KLiCdTe2 (P3m1)

KLiCdTe2 was modelled from KLiCdS2 (P3m1; itself a constructed crystal) by replacing S by Te.

How was it computed?
r2SCAN: meta-GGA DFT (VASP), gave the structure
HSE06: hybrid DFT (VASP), at the r2SCAN geometry

Computing times, on virtual CPUs of a shared Intel Xeon server
Method | k-points | One run
r2SCAN (VASP) | 7×7×3 | 2.5 min on 1 CPU
LAK (VASP) | 7×7×3 | 2.5 min on 1 CPU
TM (VASP) | 7×7×3 | 11 min on 1 CPU
HSE06 (VASP) | 4×4×2 | 2.2 min on 2 CPUs
HSEsol (VASP) | 4×4×2 | 2.4 min on 2 CPUs
One run is the wall time to compute the 5-atom cell from scratch, at fixed geometry with those k-points, plus any analysis of its bands, orbitals and charges, which differs between methods.

Spin-orbit coupling is left out of the properties listed below, though the crystal holds Te. For the thermal conductivity, force constants were fitted to randomly displaced supercells, with k-meshes of their own, for the phonons' Boltzmann equation with three-phonon, four-phonon and isotope scattering. The crystal is perfect, ordered and at its 0 K volume, and conduction and scattering by electrons are left out. With r2SCAN or PBEsol, half of about 90 measured crystals came within a fifth and nine in ten within a factor of 2, not counting the softest and most anharmonic, for which no value is given. Heat that tunnels between modes is added, by Wigner's formula. Where no program gave Born charges under r2SCAN, PBEsol's were used, which in eleven tests changed a value by up to 4%. A random alloy can conduct several times less than an ordered one, and tens of times less if its masses differ widely. A learned potential lacks long-range dipole forces, and is typically 10 to 25% from DFT.

Where are the atoms?
The crystal is trigonal (P3m1). Its primitive cell in POSCAR format:
KLiCdTe2
1.0
4.6944 0 0
-2.3472 4.0655 0
0 0 8.4199
Li Te K Cd
1 2 1 1
Direct
0.3333 0.6667 0.3458
0.3333 0.6667 0.7137
0.6667 0.3333 0.2578
0 0 0.9992
0.6667 0.3333 0.5888

What is known of its stability?
At 0 K, PBEsol in the program VASP finds no imaginary vibration at the zone centre.

What does the calculation predict?
Property | r2SCAN | HSE06
Band gap (eV) | 1.38 | 1.75
Formation energy (eV/atom) | −1.019 | n/a
Volume per atom (Å³) | 32.14 | n/a
Mean lattice thermal conductivity at 300 K (W/(m K)) | 1.77 | n/a

In r2SCAN the gap is direct; the valence edge is mainly Te p; the conduction edge is mainly Cd s and Te s. Local-orbital LDA in the program PySCF disagrees on the band gap, giving 0.68 eV. LDA in the program GPAW disagrees on the band gap, giving 0.69 eV.